Relaxed structures from a DFT study of Si on Ru's site in a stack of amorphous SiO2 between Ru(0001) electrodes with 1.1 more O per nm²

They can include metastable forms and reference structures, such as a clean host or a free molecule. Learned potentials proposed many of the starting structures, and made any amorphous part.

A periodic cell (O74Ru74Si37), relaxed in r2SCAN:
185
Lattice="9.7515 0 0 0.3751 9.7442 0 0.5397 -0.2174 29.5115" pbc="T T T"
Ru 9.296 0.512 0.015
Ru 7.403 2.519 0.011
Ru 5.555 4.459 -0.001
Ru 1.089 5.763 0
Ru 6.3 7.021 0.024
Ru 8.933 7.707 0.023
Ru 1.795 8.387 0.041
Ru 4.435 8.937 0.008
Ru 7.059 9.623 0.048
Ru 3.654 0.779 2.017
Ru 6.278 1.437 2.025
Ru 1.789 2.727 2.004
Ru 4.403 3.36 2.015
Ru 7.033 4.024 2.043
Ru 9.663 4.663 2.041
Ru 5.168 5.967 2.035
Ru 7.777 6.618 2.048
Ru 1.029 0.137 2.057
Ru 8.917 2.065 2.053
Ru 2.531 5.307 2.067
Ru 0.634 7.244 2.075
Ru 3.3 7.91 2.068
Ru 5.92 8.561 2.071
Ru 8.552 9.218 2.067
Ru 9.28 0.562 4.197
Ru 2.169 1.224 4.184
Ru 4.781 1.859 4.183
Ru 7.409 2.515 4.202
Ru 0.292 3.16 4.202
Ru 2.909 3.796 4.195
Ru 5.54 4.434 4.169
Ru 8.164 5.103 4.179
Ru 1.033 5.745 4.209
Ru 3.649 6.411 4.17
Ru 6.284 7.047 4.208
Ru 8.918 7.715 4.19
Ru 1.793 8.346 4.198
Ru 4.398 9.012 4.168
Ru 7.051 9.662 4.186
Ru 1.032 0.123 6.327
Ru 8.911 2.074 6.342
Ru 7.024 4.036 6.343
Ru 5.128 5.943 6.266
Ru 7.786 6.611 6.311
Ru 0.657 7.275 6.336
Ru 5.898 8.59 6.277
Ru 8.526 9.219 6.342
Ru 3.65 0.765 6.35
Ru 6.277 1.418 6.364
Ru 1.774 2.723 6.356
Ru 4.409 3.374 6.351
Ru 9.634 4.673 6.354
Ru 2.531 5.32 6.358
Ru 3.285 7.927 6.351
Si 6.151 7.049 8.23
Ru 6.678 -0.048 8.414
Ru 9.278 0.593 8.382
Ru 2.182 1.174 8.399
Ru 4.759 1.888 8.388
Ru 7.391 2.479 8.383
Ru 10.022 3.178 8.396
Ru 2.911 3.815 8.398
Ru 5.494 4.417 8.403
Ru 8.141 5.126 8.431
Ru 1.085 5.729 8.386
Ru 3.62 6.393 8.399
Ru 8.88 7.758 8.384
Ru 1.798 8.362 8.392
Ru 4.398 9.016 8.401
O 8.453 7.98 10.304
O 8.222 5.265 10.383
Si 8.394 6.642 11.213
O 9.824 6.565 11.987
O 7.142 6.748 12.246
O 5.733 8.931 12.665
O 2.892 0.527 12.86
O 4.57 6.523 13.023
Si 5.959 7.367 13.119
O 2.117 5.562 13.243
Si 0.983 6.735 13.281
O 1.758 8.153 13.377
Si 4.396 0.2 13.478
O 5.134 1.568 13.925
Si 3.599 5.573 13.913
O 4.339 4.135 14.026
Si 2.579 9.336 14.057
O 9.723 6.774 14.552
O 0.51 2.716 14.723
O 6.41 7.319 14.663
O 4.083 9.022 14.683
O 8.127 4.518 14.793
Si 4.548 2.77 14.867
O 1.355 0.36 15.198
O 3.1 2.317 15.393
O 3.265 6.133 15.402
Si 8.906 5.822 15.535
Si 1.585 1.904 15.649
Si 9.16 3.521 15.578
O 5.535 2.953 16.135
O 9.934 4.809 16.297
Si 6.495 7.275 16.258
O 7.948 6.617 16.547
O 8.601 2.519 16.75
O 6.46 8.776 16.837
Si 3.682 6.54 16.89
O 5.312 6.4 16.954
O 1.306 2.273 17.217
O 3.297 8.079 17.242
Si 5.745 2.717 17.724
Si 9.658 2.56 18.024
O 2.881 5.678 18.025
O 6.446 1.294 18.071
Si 6.341 9.521 18.261
O 4.286 2.817 18.423
O 6.684 3.846 18.361
Si 3.548 8.645 18.741
O 4.443 -0.128 18.781
O 9.31 3.98 18.754
O 9.692 1.472 19.225
O 2.269 9.49 19.17
Si 7.838 4.422 19.309
O 7.521 6.001 19.344
O 7.158 8.679 19.357
Si 2.953 5.983 19.64
O 3.843 7.357 19.714
Si 3.728 3.05 19.915
Si 1.288 0.979 20.005
O 2.341 2.222 20.118
Si 7.661 7.385 20.154
O 3.53 4.62 20.256
O 9.229 7.597 20.389
O 1.667 6.336 20.545
O 7.799 3.804 20.807
O 4.891 2.632 20.978
O 0.884 0.371 21.434
Si 10.157 6.793 21.43
O 6.898 7.202 21.578
O 9.474 5.454 22.043
Si 8.55 4.132 22.191
O 3.659 1 22.447
Si 4.707 2.232 22.519
O 9.436 2.875 22.726
O 10.322 7.85 22.652
Si 1.323 9.283 22.81
Si 6.754 7.858 23.044
O 7.796 9.128 23.124
O 6.026 1.636 23.228
O 5.271 8.472 23.207
O 7.376 4.367 23.267
O 2.75 8.699 23.274
O 4.138 3.472 23.405
Si 4.093 9.513 23.489
O 0.574 0.662 23.936
Si 6.967 0.629 24.069
Si 9.544 2.07 24.138
O 6.967 6.751 24.211
Si 7.062 5.181 24.617
O 8.097 1.588 24.674
O 3.79 0.51 24.929
Si 4.183 4.112 24.893
O 3.239 5.399 25.072
O 5.69 4.583 25.24
O 6.26 -0.17 25.272
O 10.137 3.082 25.263
O 8.215 4.918 25.704
O 3.606 2.98 25.939
Si 3.766 1.421 26.25
Si 9.618 4.307 26.233
O 0.903 5.557 26.179
Si 2.44 6.033 26.34
O 2.647 7.66 26.283
Si 6.264 9.526 26.829
O 2.641 0.614 27.14
O 5.201 1.286 27.078
O 4.957 8.558 27.206
Si 3.242 8.672 27.44
O 7.599 9.154 27.587
O 9.421 3.741 27.743
O 2.981 5.449 27.772
Ru 2.663 0.993 29.47
Ru 5.312 1.664 29.453
Ru 0.782 2.956 29.48
Ru 3.462 3.613 29.487
Ru 8.719 4.861 29.468
Ru 4.166 6.142 29.491

A periodic cell (O74Ru74Si37), relaxed in r2SCAN:
185
Lattice="9.7515 0 0 0.3751 9.7442 0 0.5397 -0.2174 29.5115" pbc="T T T"
Ru 2.365 1.185 0.028
Ru 5.011 1.858 0.009
Ru 0.492 3.152 0.028
Ru 3.178 3.802 0.048
Ru 8.419 5.05 0.017
Ru 3.872 6.324 0.035
Ru 9.538 0.483 0.083
Ru 7.655 2.501 0.066
Ru 5.798 4.438 0.064
Ru 1.333 5.742 0.066
Ru 6.557 6.998 0.084
Ru 9.179 7.68 0.09
Ru 2.038 8.355 0.123
Ru 4.674 8.912 0.067
Ru 7.298 9.602 0.076
Ru 1.281 0.109 2.132
Ru 3.91 0.749 2.079
Ru 6.536 1.403 2.079
Ru 9.171 2.036 2.113
Ru 2.038 2.703 2.067
Ru 4.663 3.334 2.08
Ru 7.289 4.006 2.109
Ru 9.912 4.638 2.103
Ru 2.79 5.286 2.127
Ru 5.424 5.942 2.097
Ru 8.032 6.594 2.122
Ru 3.562 7.881 2.143
Ru 6.179 8.533 2.124
Ru 8.803 9.184 2.13
Ru 0.881 7.219 2.155
Ru 2.441 1.195 4.248
Ru 5.052 1.831 4.241
Ru 5.807 4.415 4.245
Ru 3.93 6.378 4.244
Ru 4.678 8.985 4.244
Ru 9.546 0.529 4.267
Ru 7.675 2.485 4.257
Ru 0.562 3.127 4.26
Ru 3.182 3.768 4.254
Ru 8.434 5.082 4.26
Ru 1.3 5.712 4.258
Ru 6.562 7.022 4.293
Ru 9.175 7.678 4.28
Ru 2.062 8.317 4.265
Ru 7.31 9.63 4.257
Ru 1.317 0.1 6.391
Ru 3.938 0.74 6.413
Ru 6.559 1.398 6.414
Ru 9.192 2.049 6.389
Ru 2.057 2.691 6.406
Ru 4.682 3.343 6.418
Ru 7.314 3.997 6.395
Ru 9.937 4.64 6.404
Ru 2.809 5.293 6.409
Ru 5.423 5.932 6.356
Ru 0.939 7.245 6.407
Ru 3.569 7.889 6.397
Ru 6.19 8.532 6.388
Ru 8.81 9.184 6.419
Ru 8.038 6.586 6.477
Ru 5.042 1.844 8.444
Ru 7.694 2.435 8.437
Ru 1.358 5.707 8.445
Ru 6.974 -0.029 8.47
Ru 9.581 0.539 8.455
Ru 2.47 1.155 8.457
Ru 0.567 3.141 8.451
Ru 3.189 3.78 8.458
Ru 5.803 4.416 8.464
Ru 8.443 4.963 8.502
Ru 3.911 6.366 8.469
Si 6.406 7.058 8.486
Ru 9.291 7.754 8.48
Ru 2.048 8.339 8.454
Ru 4.673 8.983 8.46
O 7.506 7.512 9.855
O 7.996 5.01 10.48
Si 7.909 6.47 11.116
O 9.35 6.902 11.775
O 6.688 6.654 12.158
O 5.36 8.926 12.564
O 2.545 0.58 12.817
O 4.147 6.526 12.964
Si 5.542 7.356 13.035
O 1.668 5.657 13.085
Si 0.54 6.851 13.096
O 1.348 8.236 13.303
Si 4.059 0.225 13.4
O 4.82 1.589 13.847
Si 3.134 5.59 13.826
O 3.864 4.138 13.988
Si 2.236 9.365 13.998
O 9.251 6.768 14.337
O 6.058 7.335 14.553
O 3.748 9.013 14.585
O 10.079 2.739 14.712
O 7.855 4.426 14.712
Si 4.253 2.79 14.819
O 1.055 0.357 15.194
O 2.807 6.165 15.314
O 2.887 2.221 15.433
Si 8.56 5.796 15.396
Si 8.942 3.523 15.539
Si 1.352 1.886 15.658
O 5.286 3.024 16.054
Si 6.149 7.244 16.147
O 9.655 4.88 16.186
O 7.587 6.553 16.419
O 8.409 2.534 16.733
O 4.951 6.354 16.788
Si 3.325 6.546 16.785
O 6.163 8.726 16.766
O 1.097 2.292 17.217
O 3.02 8.096 17.164
Si 5.544 2.737 17.643
O 6.217 1.281 17.916
Si 9.453 2.587 18.02
O 2.579 5.687 17.955
Si 6.114 9.513 18.172
O 6.505 3.827 18.334
O 4.112 2.824 18.393
O 4.224 -0.127 18.711
O 9.117 4.025 18.71
Si 3.316 8.661 18.657
O 2.056 9.533 19.089
O 9.504 1.526 19.246
Si 7.644 4.45 19.282
O 7.329 6.032 19.299
O 6.968 8.697 19.265
Si 2.734 5.992 19.564
O 3.622 7.366 19.613
Si 3.572 3.073 19.891
Si 1.126 1.012 19.975
O 2.187 2.245 20.09
Si 7.474 7.424 20.105
O 3.363 4.652 20.18
O 9.039 7.653 20.368
O 1.461 6.342 20.479
O 7.646 3.859 20.796
O 4.726 2.671 20.97
O 0.799 0.382 21.408
Si 9.992 6.85 21.391
O 6.718 7.249 21.533
O 9.306 5.526 22.025
Si 8.441 4.166 22.166
O 3.548 1.049 22.506
Si 4.622 2.261 22.522
O 10.245 7.89 22.607
O 9.381 2.93 22.663
Si 1.251 9.317 22.797
Si 6.66 7.879 23.021
O 7.722 9.136 23.068
O 5.956 1.622 23.166
O 5.19 8.505 23.238
O 7.32 4.353 23.304
O 2.665 8.738 23.311
O 4.142 3.509 23.443
Si 4.014 9.547 23.534
O 0.508 0.719 23.9
Si 6.924 0.646 24.02
Si 9.487 2.136 24.09
O 6.918 6.762 24.171
O 8.034 1.646 24.599
Si 7.057 5.21 24.641
Si 4.206 4.127 24.942
O 3.782 0.516 24.981
O 3.266 5.415 25.111
O 10.087 3.142 25.218
O 6.295 -0.164 25.263
O 5.71 4.598 25.305
O 8.246 5.008 25.711
O 3.642 2.985 25.984
Si 9.638 4.354 26.247
O 0.954 5.584 26.231
Si 3.839 1.429 26.302
O 2.742 7.68 26.344
Si 2.497 6.053 26.395
Si 6.002 -0.186 26.84
O 5.3 1.31 27.079
O 2.769 0.607 27.245
O 5.097 8.563 27.25
Si 3.39 8.657 27.502
O 7.726 9.237 27.594
O 9.495 3.751 27.753
O 3.085 5.469 27.806
